Relaxed structures: CoLa on amorphous HfO2

The learned potential PET-MAD made the oxide and the electrode by melting and quenching. DFT then relaxed the atoms toward forces of 0.1 eV/Å.

A periodic stack of oxide and electrode (Co25Hf42La25O84), relaxed in r2SCAN:
176
Lattice="10.5 0 0 0 10.5 0 0 0 26.4928" pbc="T T T"
Hf 3.775 5.659 0.226
Hf 5.181 0.005 0.294
O 8.626 2.835 0.451
O 6.771 9.05 0.84
O 0.979 2.063 0.882
Hf 6.715 6.949 1.019
O 10.472 7.655 1.04
O 8.763 0.43 1.428
O 0.425 4.598 1.479
O 3.22 4.203 1.619
O 5.292 5.702 1.645
O 1.708 9.89 1.681
O 2.9 6.786 1.769
O 4.44 9.373 1.814
Hf 10.25 9.527 1.897
O 5.816 1.062 2.017
O 8.401 6.404 2.223
Hf 1.748 3.192 2.407
Hf 10.366 6.213 2.471
Hf 8.812 1.963 2.783
Hf 2.932 8.604 2.816
Hf 6.593 9.617 2.875
O 6.359 7.606 2.976
O 8.707 8.906 3.183
Hf 3.957 5.496 3.298
O 0.86 7.793 3.429
O 2.737 1.776 3.543
O 0 2.933 3.533
O 10.274 0.401 3.563
Hf 4.77 1.721 3.584
O 5.151 3.729 3.566
O 7.673 0.744 3.897
O 7.897 3.41 3.93
O 2.205 4.639 3.969
Hf 7.971 7.123 4.236
O 5.021 10.29 4.195
O 9.645 5.705 4.325
O 3.706 7.265 4.259
O 2.212 9.655 4.58
Hf 1.238 0.94 5
O 7.067 8.984 4.997
Hf 8.928 10.091 5.119
Hf 9.597 3.808 5.238
Hf 6.324 3.974 5.241
O 6.814 5.953 5.348
Hf 1.022 8.195 5.42
O 5.583 1.967 5.504
O 9.434 8.064 5.594
O 4.352 4.964 5.671
O 9.877 1.795 5.77
Hf 2.471 3.946 5.968
Hf 5.909 10.33 6.013
O 0.352 9.985 6.222
O 2.332 2.016 6.332
O 0.626 4.418 6.437
O 8.025 3.827 6.537
Hf 4.187 6.907 6.662
O 2.153 7.134 6.656
O 7.822 0.074 6.793
O 4.84 8.878 6.818
La 8.527 2.023 8.149
La 7.777 5.746 8.174
La 9.37 9.173 8.535
La 1.264 5.571 8.676
La 2.205 1.369 8.995
La 4.645 4.014 8.951
Co 4.734 6.539 9.261
La 5.234 9.022 9.342
Co 8.907 4.794 9.867
Co 5.938 1.141 10.304
Co 10.196 2.967 10.339
Co 9.928 7.046 10.267
Co 10.108 0.754 10.385
Co 1.891 3.356 10.499
La 2.126 8.373 10.739
Co 7.971 10.218 10.692
Co 3.302 5.294 10.882
Co 3.888 0.349 11.148
Co 4.038 2.624 11.181
La 7.63 7.366 11.324
Co 9.934 9.155 11.317
La 7.611 2.321 11.54
Co 4.704 7.269 11.744
Co 5.963 9.817 11.987
La 0.141 4.896 12.319
La 5.447 5.187 12.453
La 1.372 1.231 12.729
Co 2.721 3.912 12.699
Co 3.685 9.135 12.684
Co 2.775 6.245 12.941
La 4.817 1.286 13.49
La 0.579 8.066 13.767
Co 5.968 8.347 13.918
La 7.917 9.72 14.168
Co 2.633 10.074 14.477
Co 1.81 5.015 14.729
La 3.584 7.508 15.05
La 7.992 6.188 15.362
La 3.576 3.812 15.664
Co 9.571 8.037 16.113
Co 2.777 1.106 16.205
Co 0.434 6.171 16.168
Co 6.534 8.202 16.289
La 0.266 3.027 16.441
La 1.184 9.836 17.013
La 4.885 0.058 17.071
Co 1.952 2.454 17.946
La 1.495 5.875 18.148
La 5.259 7.049 18.161
La 8.42 8.455 18.454
O 5.281 1.317 19.233
Hf 3.87 2.831 19.474
O 8.256 0.009 19.73
O 6.008 8.862 19.872
O 10.488 4.991 19.99
O 7.701 6.688 20.163
Hf 1.08 3.281 20.342
O 2.78 4.568 20.273
O 4.95 6.516 20.424
Hf 6.375 0.231 20.497
Hf 10.04 0.072 20.653
O 10.084 2.04 20.93
O 2.784 2.002 20.973
O 5.219 3.835 21.118
O 1.499 10.012 21.098
Hf 9.152 5.782 21.207
O 9.808 8.448 21.326
Hf 6.325 7.58 21.485
Hf 3.911 5.408 21.704
O 7.175 1.53 21.9
O 8.465 4.033 21.892
O 4.91 0.282 22.038
Hf 1.292 8.147 21.998
Hf 2.962 0.418 22.243
O 2.195 6.359 22.28
O 7.04 9.389 22.313
Hf 6.602 3.355 22.41
O 0.886 3.478 22.577
O 9.627 0.274 22.657
O 7.883 6.926 22.78
O 2.99 8.932 22.848
O 10.259 6.101 22.874
Hf 9.685 2.365 22.998
O 4.944 7.01 22.959
Hf 8.898 8.818 23.282
O 3.403 4.307 23.4
Hf 6.412 0.483 23.702
O 0.467 8.614 23.717
O 5.372 2.335 23.813
Hf 1.383 5.068 23.76
O 2.498 1.183 24.043
O 6.906 4.6 23.986
O 7.93 2.151 24.204
O 9.631 3.987 24.405
Hf 8.649 5.827 24.446
Hf 3.981 8.045 24.464
O 7.979 10.037 24.625
Hf 3.636 2.819 24.78
O 5.098 9.767 24.8
O 10.46 1.68 25.043
O 9.051 7.705 25.029
O 2.567 6.589 25.126
O 1.94 3.803 25.433
O 0.173 5.788 25.475
Hf 0.641 7.823 25.631
O 2.378 9.116 25.601
Hf 6.866 3.489 25.664
Hf 8.751 0.842 25.928
Hf 1.683 0.488 26.009
O 6.571 1.282 25.968
O 4.894 3.96 25.958
O 5.071 7.1 25.994
Hf 0.026 3.607 26.212
O 7.615 5.409 26.236
O 10.369 9.895 26.263
O 3.587 1.26 26.379

A periodic stack of oxide and electrode (Co25Hf42La25O84), relaxed in r2SCAN:
176
Lattice="10.5 0 0 0 10.5 0 0 0 24.4435" pbc="T T T"
O 0.634 1.023 0.085
O 6.574 8.973 0.095
Hf 7.291 0.345 0.179
Hf 5.247 3.257 0.18
O 4.463 1.261 0.307
O 9.215 8.038 0.284
O 7.015 2.261 0.724
Hf 2.402 7.431 0.74
O 0.953 5.815 0.869
O 3.68 9.098 0.953
O 8.831 0.067 1.414
O 3.877 3.269 1.696
O 9.499 3.453 1.75
O 4.024 6.655 1.748
O 6.82 6.917 1.712
Hf 5.4 8.413 1.721
O 6.022 4.36 1.811
Hf 10.408 1.462 1.897
O 2.27 0.686 1.985
O 1.279 8.399 2.066
O 6.004 10.408 2.099
Hf 9.722 8.536 2.219
Hf 4.184 1.318 2.376
Hf 7.503 3.218 2.631
Hf 0.063 4.99 2.567
O 9.291 6.494 2.56
Hf 4.265 5 2.821
O 0.014 10.398 3.144
O 2.175 5.112 3.27
O 8.092 8.73 3.368
O 8.657 1.698 3.481
O 6.044 1.949 3.611
O 0.683 2.56 3.582
Hf 1.863 9.646 3.645
Hf 7.379 0.103 3.744
Hf 7.295 6.662 3.728
O 5.667 8.161 3.745
O 8.031 4.656 3.933
O 3.817 10.438 3.924
O 3.554 2.594 4.154
O 5.502 5.536 4.231
O 0.255 7.966 4.216
O 2.893 8.055 4.548
O 0.177 5.044 4.753
Hf 1.972 3.589 4.868
Hf 10.203 1.42 5.116
Hf 1.516 6.658 5.154
O 6.172 10.387 5.346
Hf 4.72 1.389 5.413
Hf 4.61 8.814 5.356
O 0.99 10.257 5.407
O 8.774 10.436 5.353
O 8.329 7.018 5.463
O 2.827 5.154 5.932
Hf 9.661 8.686 5.927
Hf 8.739 4.741 5.977
O 9.061 2.787 6.141
O 1.276 2.374 6.238
O 4.814 7.238 6.525
O 3.885 10.431 6.531
O 4.888 2.893 6.625
Hf 4.91 4.943 6.782
O 6.976 4.924 6.832
O 1.005 7.634 6.768
La 7.847 0.827 7.669
La 6.942 7.479 7.809
La 1.7 10.225 7.76
Co 9.009 9.173 8.36
La 2.973 6.943 8.466
La 0.805 3.333 8.598
La 10.193 7.099 8.967
La 4.727 2.164 9.151
Co 4.265 4.835 9.168
La 7.42 4.501 9.642
Co 5.742 6.454 9.722
Co 2.16 1.326 10.046
Co 7.49 10.126 9.997
Co 2.034 5.25 10.096
Co 2.059 9.472 10.089
La 4.861 9.394 10.189
Co 3.235 3.28 10.582
Co 10.166 5.423 10.6
La 10.091 0.475 10.775
Co 7.546 1.774 10.885
Co 8.928 3.547 11.346
La 7.597 7.685 11.638
Co 6.08 0.301 11.891
La 1.013 7.558 12.106
La 4.22 6.347 12.166
La 1.142 3.856 12.502
Co 8.677 5.45 12.549
La 5.579 3.104 12.617
La 2.668 0.366 12.813
Co 9.297 1.883 12.969
Co 5 9.294 13.193
Co 0.006 10.361 13.416
Co 6.76 5.495 13.717
La 7.797 10.452 13.849
Co 0.857 2.083 14.31
Co 5.947 7.567 14.276
Co 1.2 8.468 14.265
Co 3.072 3.654 14.359
Co 2.132 6.103 14.498
Co 4.442 5.688 14.694
La 9.567 6.924 14.74
Co 3.565 7.963 14.746
La 8.599 3.467 14.861
La 4.814 0.262 15.385
Co 2.893 1.591 15.596
La 0.288 0.463 16.019
La 5.218 3.85 16.141
La 1.602 4.579 16.394
La 6.505 7.475 16.486
La 2.657 8.351 16.858
O 9.238 2.044 17.431
O 6.514 10.038 17.369
Hf 7.321 1.557 17.754
O 5.124 2.067 17.99
Hf 3.037 1.463 18.117
Hf 8.272 4.782 18.137
O 1.758 3.003 18.242
O 4.81 7.74 18.332
O 5.091 4.749 18.474
O 0.978 0.514 18.626
O 2.214 6.066 18.609
O 7.438 6.488 18.623
O 3.64 10.097 18.598
O 10.199 4.558 18.743
Hf 0.041 2.377 19.028
Hf 5.468 9.66 19
O 7.444 3.214 19.116
O 9.753 7.652 19.314
Hf 4.045 6.197 19.352
O 6.484 0.831 19.767
Hf 5.37 3.142 19.769
Hf 0.021 9.582 19.836
Hf 0.529 6.159 19.889
O 1.603 8.208 20.09
O 9.374 0.991 20.158
O 3.646 2.177 20.212
Hf 7.944 7.309 20.429
O 6.222 8.616 20.597
O 4.082 4.589 20.784
O 0.899 2.491 20.857
O 9.042 5.583 20.857
O 8.827 9.187 20.969
O 6.453 5.781 21.222
O 3.983 7.207 21.23
O 1.485 5.121 21.343
Hf 7.708 1.184 21.358
O 6.46 2.897 21.563
Hf 2.616 3.237 21.636
O 0.658 10.027 21.775
Hf 2.262 8.212 22
Hf 7.853 4.43 22.071
O 8.923 2.719 22.166
O 0.262 7.276 22.161
Hf 4.763 5.645 22.454
Hf 5.641 8.862 22.529
Hf 0.178 1.639 22.585
O 7.807 7.778 22.582
O 6.43 0.232 22.677
O 3.737 9.519 22.66
O 2.396 1.507 22.751
Hf 9.665 8.876 22.864
O 8.9 0.347 23.142
O 0.842 3.515 23.265
O 3.917 3.948 23.26
Hf 0.577 5.437 23.278
O 2.585 6.546 23.338
O 6.446 4.808 23.636
O 8.988 5.395 23.589
O 5.42 7.14 23.648
O 1.505 8.904 23.901
Hf 2.638 0.203 24.238
Hf 7.518 6.727 24.28

A periodic stack of oxide and electrode (Co25Hf42La25O84), relaxed in r2SCAN:
176
Lattice="10.5 0 0 0 10.5 0 0 0 24.964" pbc="T T T"
Hf 8.298 7.014 0.036
Hf 3.299 7.454 0.104
O 6.317 1.115 0.156
Hf 3.04 0.433 0.264
O 1.068 1.134 0.254
Hf 1.093 4.877 0.443
Hf 6.315 9.741 0.902
O 9.795 6.029 1.028
O 8.064 2.746 1.139
Hf 9.854 1.391 1.211
O 7.208 5.734 1.185
O 10.405 3.482 1.264
O 5.014 3.289 1.438
O 2.796 9.218 1.511
O 1.917 6.538 1.568
O 4.565 6.657 1.555
O 7.747 8.278 1.596
O 4.581 0.612 1.759
O 2.586 4.257 1.894
Hf 0.99 8.325 1.971
O 10.182 9.879 1.996
Hf 8.719 4.513 2.109
Hf 6.296 1.97 2.206
O 7.448 0.269 2.384
Hf 3.385 2.549 2.634
Hf 6.352 7.068 2.622
O 5.393 8.89 2.551
O 2.243 0.847 2.825
Hf 3.297 5.889 3.098
O 9.786 1.443 3.322
O 7.252 3.375 3.41
Hf 3.848 9.926 3.426
O 10.194 7.751 3.633
O 2.591 8.061 3.585
Hf 8.791 9.734 3.575
O 9.887 4.155 3.742
O 7.675 5.784 3.693
O 4.894 1.593 3.943
O 4.269 4.152 4.007
O 5.094 6.506 4.15
O 7.534 8.297 4.359
Hf 0.978 1.025 4.48
O 2.035 2.848 4.451
O 1.866 5.814 4.529
Hf 8.661 2.692 4.832
Hf 6.117 4.804 4.916
O 7.922 0.712 5.003
Hf 1.266 8.02 5.112
O 10.32 9.82 5.072
O 2.334 10.1 5.104
O 5.056 9.723 5.217
Hf 8.707 6.717 5.252
Hf 0.552 4.511 5.418
O 10.422 2.23 5.823
Hf 3.518 3.278 5.834
Hf 6.04 0.989 5.934
O 6.809 2.988 5.873
O 8.987 4.486 6.002
O 0.03 6.542 6.073
O 6.908 6.276 6.21
Hf 6.234 8.358 6.201
O 4.827 4.615 6.507
O 4.181 1.688 6.783
O 2.248 7.804 6.825
O 2.002 4.094 6.861
La 9.185 10.477 7.329
La 3.255 9.838 7.419
La 3.798 6.149 8.011
Co 6.74 0.054 8.082
La 7.709 3.679 8.131
La 0.59 7.167 8.627
Co 5.6 8.64 8.69
La 7.616 7.225 8.752
La 1.242 3.121 9.055
La 4.854 1.518 9.459
Co 8.138 1.709 9.607
Co 9.995 9.069 9.771
Co 1.733 10.277 9.861
Co 10.145 0.831 10.023
Co 3.5 8.655 9.983
Co 3.025 4.093 10.242
Co 2.647 6.433 10.285
La 7.508 9.733 11.001
Co 6.932 2.885 11.082
La 9.169 4.888 11.364
La 5.463 5.927 11.445
Co 4.702 3.38 11.508
La 0.762 8.293 11.875
La 2.068 1.466 11.995
La 4.106 9.107 12.384
Co 5.802 1.631 12.54
La 2.262 5.176 12.832
La 9.138 1.57 12.948
Co 7.544 6.407 13.505
Co 6.5 8.424 13.507
Co 0.246 3.255 13.599
Co 9.58 5.363 13.646
Co 4.064 2.807 13.662
Co 6.717 0.095 13.76
La 6.67 3.857 14.23
Co 0.713 6.927 14.232
Co 5.239 6.678 14.33
Co 1.431 9.562 14.28
Co 3.094 7.682 14.555
La 9.073 8.454 14.693
Co 2.08 2.964 14.856
La 4.521 0.892 15.248
Co 7.873 0.265 15.672
La 0.772 0.674 15.787
La 3.644 4.716 16.034
La 10.08 4.429 16.217
La 5.831 8.013 16.304
La 2.105 7.804 16.633
Co 1.563 3.401 17.148
La 7.992 0.682 17.861
O 0.558 10.477 18.21
O 4.634 4.565 18.259
O 3.905 8.05 18.343
O 6.618 6.792 18.546
O 0.763 7.272 18.57
O 9.554 5.061 18.683
Hf 5.16 2.77 18.887
O 7.231 3.244 18.894
O 6.047 9.776 18.888
O 1.641 3.394 19.044
Hf 1.013 5.28 19.275
O 8.83 9.255 19.345
Hf 7.703 5.205 19.425
Hf 4.457 6.317 19.38
O 3.751 1.337 19.529
Hf 1.295 1.475 19.496
Hf 0.31 8.873 19.562
Hf 4.119 9.679 19.714
Hf 7.151 8.36 19.861
O 9.862 1.771 20.106
O 2.059 9.799 20.145
O 2.821 5.872 20.426
O 5.827 5.316 20.543
Hf 8.007 2.26 20.706
O 8.318 6.761 20.651
O 5.021 7.968 20.662
O 5.799 2.346 20.844
O 8.089 4.21 21.299
O 0.562 4.975 21.256
O 0.332 7.76 21.32
O 1.986 1.934 21.479
O 7.114 9.058 21.748
O 4.514 10.289 21.666
Hf 4.037 1.817 21.753
Hf 9.645 6.178 22.127
O 7.689 1.138 22.371
O 3.994 4.015 22.398
Hf 2.372 5.377 22.442
O 10.325 10.375 22.444
Hf 6.238 5.037 22.476
Hf 5.331 8.599 22.693
O 2.837 7.525 22.922
Hf 1.109 8.74 22.997
Hf 8.502 9.826 23.072
Hf 0.873 1.674 23.205
O 5.382 6.655 23.164
O 8.016 5.788 23.383
O 2.167 10.392 23.391
O 9.482 8.003 23.48
O 0.634 5.837 23.589
O 9.633 2.508 23.715
O 3.993 1.642 23.766
O 6.144 3.566 23.834
O 1.825 3.468 23.927
Hf 7.639 2.231 24.112
O 6.987 8.712 24.181
O 3.115 5.468 24.481
Hf 3.975 3.493 24.645
O 4.527 9.148 24.585
O 8.688 0.331 24.811
O 1.212 8.247 24.912

A periodic stack of oxide and electrode (Co25Hf42La25O84), relaxed in r2SCAN:
176
Lattice="10.5 0 0 0 10.5 0 0 0 24.9093" pbc="T T T"
O 6.552 2.949 0.027
Hf 5.386 4.639 0.127
O 8.841 8.739 0.152
O 4.243 0.68 0.318
O 9.249 0.782 0.282
O 1.275 1.852 0.62
Hf 7.295 7.392 0.585
Hf 3.497 7.452 0.555
O 9.141 6.245 0.894
Hf 3.172 2.267 1.012
O 1.634 6.663 1.038
O 6.894 0.098 1.171
O 5.378 8.117 1.201
O 8.754 3.215 1.398
O 0.559 9.844 1.439
O 4.054 5.719 1.688
O 6.707 5.629 1.768
Hf 7.03 2.128 1.901
O 3.09 8.978 1.868
Hf 9.071 9.848 1.942
Hf 4.968 10.021 1.919
O 5.025 3.277 2.063
Hf 8.772 4.983 2.404
O 7.94 8.186 2.512
O 0.201 4.472 2.727
O 3.308 0.886 2.775
O 2.552 3.398 2.817
Hf 2.054 5.503 2.752
O 8.557 0.971 3.013
Hf 1.753 10.068 3.06
Hf 5.379 5.127 3.267
O 5.781 1.179 3.378
O 7.276 3.731 3.361
O 5.167 9.172 3.788
O 10.197 9.366 3.781
O 0.874 1.17 4.063
Hf 3.975 2.414 4.149
O 3.584 5.892 4.152
O 1.191 6.812 4.173
Hf 0.793 3.234 4.272
O 8.649 5.854 4.257
Hf 7.703 7.683 4.388
O 5.959 6.715 4.536
O 2.443 9.08 4.797
Hf 9.335 0.6 4.916
O 5.325 3.763 4.914
O 7.763 9.639 4.93
O 9.354 2.652 4.978
Hf 5.923 0.021 5.13
Hf 4.177 7.792 5.074
Hf 7.4 3.295 5.361
Hf 0.536 8.324 5.415
O 2.589 3.298 5.47
O 4.344 1.19 5.704
Hf 2.11 5.457 5.718
O 7.355 1.372 5.931
O 0.321 4.447 5.928
O 9.075 7.7 5.927
O 5.125 9.063 6.365
O 0.017 10.147 6.373
Hf 9.46 5.801 6.46
O 7.813 4.661 6.696
O 3.606 6.729 6.686
O 0.8 6.856 6.815
La 2.729 0.114 7.334
La 4.216 3.885 7.655
La 0.652 2.955 8.351
La 6.379 1.33 8.507
La 5.302 7.923 8.615
La 9.644 9.551 8.787
La 1.973 6.612 8.992
La 7.761 4.854 9.337
Co 3.204 1.134 9.391
Co 2.581 9.391 9.832
Co 4.477 3.099 9.96
Co 4.886 9.77 9.986
Co 9.016 1.827 10.082
Co 5.69 5.136 10.15
Co 0.986 0.678 10.177
Co 2.126 3.075 10.213
Co 3.351 5.16 10.273
Co 7.201 0.253 10.44
Co 6.812 2.773 10.61
Co 0.715 8.91 11.046
Co 9.313 10.309 11.236
La 10.056 3.11 11.688
La 3.686 7.645 11.884
La 4.797 1.047 11.999
La 7.091 8.156 11.953
La 0.082 6.856 12.216
La 2.711 4.077 12.925
La 6.391 4.571 12.874
La 1.589 10.443 12.98
Co 9.571 9.13 13.27
La 8.276 0.921 13.43
Co 9.279 4.845 13.851
Co 5.654 7.908 13.988
Co 0.885 5.778 14.286
Co 4.261 3.341 14.451
Co 2.828 7.047 14.478
Co 3.503 9.251 14.54
Co 4.73 5.841 14.707
Co 5.561 10.207 14.724
Co 5.843 1.895 14.845
Co 7.688 9.061 14.765
Co 7.841 3.044 14.986
La 8.335 6.539 15.262
La 0.677 8.491 15.68
La 3.366 0.932 16.207
La 9.744 3.164 16.27
La 2.283 4.877 16.364
La 4.947 7.789 16.56
La 5.964 4.049 16.91
La 7.282 0.112 16.951
O 9.09 1.526 18.068
O 3.867 3.924 18.212
O 0.43 8.961 18.171
O 8.115 4.241 18.336
O 3.934 0.576 18.673
Hf 0.092 0.277 18.821
O 5.895 5.79 18.865
O 3.776 7.782 18.859
O 6.256 9.281 18.852
O 6.122 2.357 18.978
O 1.882 5.647 19.009
Hf 0.224 7.095 19.126
O 8.687 7.418 19.337
Hf 0.882 3.885 19.368
Hf 8.053 2.589 19.52
Hf 3.947 5.784 19.451
Hf 4.179 2.452 19.597
O 2.074 2.278 19.702
Hf 4.379 9.429 19.712
O 8.885 10.174 19.729
Hf 7.712 5.671 19.777
O 10.04 5.311 20.149
Hf 7.489 8.804 20.405
O 10.001 2.703 20.489
O 1.001 7.812 20.707
O 0.701 0.278 20.775
O 3.912 4.197 20.752
O 7.776 4.161 21.106
O 6.871 6.94 21.201
O 7.607 1.609 21.268
O 3.142 9.597 21.305
O 5.586 9.208 21.449
O 3.864 6.645 21.477
O 3.981 1.592 21.576
Hf 9.359 0.648 21.673
Hf 1.852 1.672 21.721
O 1.558 3.726 22.009
O 8.237 9.491 22.118
Hf 9.91 4.438 22.162
Hf 2.221 7.992 22.191
Hf 3.292 4.757 22.657
Hf 5.596 7.242 22.746
Hf 6.826 2.793 22.808
O 9.547 6.242 22.757
O 5.357 4.137 22.915
Hf 4.368 10.48 22.948
O 0.2 1.65 23.052
O 1.863 6.195 23.118
O 6.187 0.875 23.298
O 8.705 3.24 23.33
O 2.379 0.468 23.351
O 3.855 8.545 23.645
O 0.951 8.515 23.742
O 6.546 8.558 23.9
O 4.268 6.122 24.03
Hf 7.795 10.199 23.992
O 6.706 6.034 24.125
O 0.247 4.501 24.259
Hf 0.626 10.451 24.342
Hf 0.154 6.575 24.383
O 3.473 3.676 24.552
Hf 10.053 2.751 24.854

A periodic stack of oxide and electrode (Co25Hf42La25O84), relaxed in r2SCAN:
176
Lattice="10.5 0 0 0 10.5 0 0 0 25.7149" pbc="T T T"
Hf 6.258 3.754 -0.002
Hf 1.343 1.174 0.086
Hf 7.776 0.772 0.234
O 8.044 4.949 0.227
Hf 0.112 8.379 0.564
O 9.66 1.91 0.651
O 8.995 9.665 1.109
O 1.205 9.989 1.196
O 6.706 2.229 1.341
O 6.489 10.092 1.446
O 7.177 7.175 1.45
O 10.044 4.631 1.746
O 2.379 5.073 1.721
O 1.638 7.598 1.665
O 3.984 9.568 1.789
O 1.532 2.109 1.906
O 6.149 4.633 1.931
O 9.7 7.12 2.03
Hf 8.112 5.375 2.266
Hf 10.114 2.74 2.505
Hf 8.159 8.51 2.587
O 4.39 1.596 2.827
Hf 0.936 6.001 2.785
Hf 2.335 9.179 2.894
Hf 5.932 3.045 3.22
Hf 5.436 10.412 3.172
O 8.229 3.563 3.332
Hf 2.582 2.302 3.626
O 1.028 3.764 3.703
O 1.763 0.337 3.886
O 9.606 1.417 3.907
O 7.804 6.549 3.878
O 4.083 3.688 4.043
O 6.805 9.107 4.022
O 6.651 1.366 4.177
O 1.757 7.684 4.162
O 9.45 8.893 4.221
O 4.072 9.373 4.354
O 0.009 5.873 4.65
O 6.443 4.038 5.148
Hf 8.241 2.466 5.336
Hf 0.344 0.833 5.414
O 1.843 2.268 5.555
O 5.399 6.523 5.583
Hf 0.278 7.715 5.591
Hf 7.994 9.283 5.643
Hf 0.598 4.118 5.741
Hf 4.372 4.757 5.7
Hf 7.594 5.724 5.676
O 2.437 5.125 5.913
Hf 4.713 8.35 5.986
O 8.976 4.32 6.068
O 8.707 0.548 6.175
O 8.665 7.5 6.353
O 0.662 9.594 6.375
O 6.258 9.287 6.752
O 0.689 7.035 7.394
O 4.418 4.032 7.497
O 3.588 8.049 7.51
La 2.443 5.651 8.433
La 7.506 0.409 8.617
La 1.478 9.261 8.744
La 3.625 2.037 8.833
La 6.482 4.171 8.79
La 9.204 6.854 8.846
La 10.282 2.956 9.218
La 5.077 7.935 9.653
Co 6.043 2.554 10.306
Co 9.601 8.943 10.353
Co 7.188 9.237 10.45
Co 10.182 0.597 10.571
Co 5.535 0.39 10.673
Co 1.845 1.158 10.798
Co 4.38 4.197 10.795
Co 0.798 7.431 10.827
Co 3.476 10.163 10.755
Co 2.19 3.551 10.867
Co 0.36 5.013 10.908
Co 2.54 5.837 11.011
Co 2.963 8.083 11.444
Co 0.288 2.652 11.905
La 8.205 3.973 12.147
La 8.079 0.68 12.206
La 8.482 7.495 12.404
La 5.088 5.387 12.683
La 3.985 2.022 12.756
La 1.149 9.714 12.868
La 4.971 9 13.383
La 1.462 5.976 13.522
La 0.141 2.62 14.211
Co 6.784 6.255 14.168
Co 9.028 9.642 14.458
Co 8.161 1.51 14.574
Co 7.722 3.928 14.623
Co 6.276 0.007 14.667
Co 9.096 5.901 14.664
Co 5.834 2.295 14.819
Co 10.403 7.701 14.925
Co 3.926 0.645 14.988
La 7.748 8.438 15.942
La 5.915 5.022 16.166
Co 1.701 7.931 16.294
Co 2.442 10.18 16.637
La 10.452 10.269 16.696
La 7.267 1.778 16.846
La 3.389 2.341 16.825
La 9.574 5.598 17.106
La 4.86 9.432 17.226
La 2.515 6.534 17.821
O 7.254 5.68 18.166
O 8.897 7.989 18.551
O 5.024 7.332 19.099
O 3.225 1.699 19.247
O 9.29 4.005 19.219
O 6.669 9.659 19.18
Hf 2.167 10.397 19.163
O 0.379 6.317 19.301
Hf 7.108 7.414 19.324
O 0.042 10.067 19.308
O 7.4 1.797 19.355
Hf 7.303 4.026 19.56
Hf 8.425 0.046 19.662
O 2.107 8.322 19.762
O 4.132 9.958 19.768
Hf 5.469 1.066 19.999
O 5.307 3.251 19.96
Hf 10.458 8.13 20.023
Hf 0.476 4.484 20.106
O 2.777 4.984 20.389
Hf 4.039 8.17 20.575
Hf 3.39 3.043 20.688
O 7.199 5.882 20.677
O 1.243 2.729 20.883
O 8.382 8.695 20.944
O 9.26 0.959 21.418
O 1.756 10.478 21.539
O 6.767 0.553 21.634
O 7.659 3.542 21.56
O 4.296 1.555 21.813
O 0.681 5.431 22.048
O 5.321 8.755 22.048
O 4.834 5.927 22.117
O 0.225 8.131 22.077
Hf 0.471 1.428 22.183
O 2.932 7.605 22.237
Hf 2.699 5.514 22.337
Hf 6.762 5.177 22.545
Hf 7.262 9.26 22.536
Hf 7.832 1.982 22.808
O 3.061 3.582 22.832
O 7.049 7.285 23.098
Hf 1.791 9.165 23.113
O 9.785 2.692 23.29
O 6 3.283 23.408
Hf 10.243 6.631 23.472
O 8.65 5.297 23.561
Hf 4.714 7.364 23.645
Hf 4.328 2.182 23.757
O 8.048 0.036 23.965
O 0.801 0.33 23.972
O 3.554 9.049 24.236
O 3.218 6.061 24.337
O 1.028 7.995 24.534
O 5.904 5.622 24.572
O 5.757 0.944 24.802
O 7.844 2.629 24.822
O 0.504 5.424 24.895
O 9.124 7.718 24.872
Hf 9.685 3.801 24.994
O 5.878 8.396 25.038
O 3.224 0.988 25.149
O 1.212 3.102 25.149
Hf 7.373 6.877 25.203
O 4.215 3.53 25.448
Hf 2.474 4.657 25.577
Hf 4.681 9.965 25.654
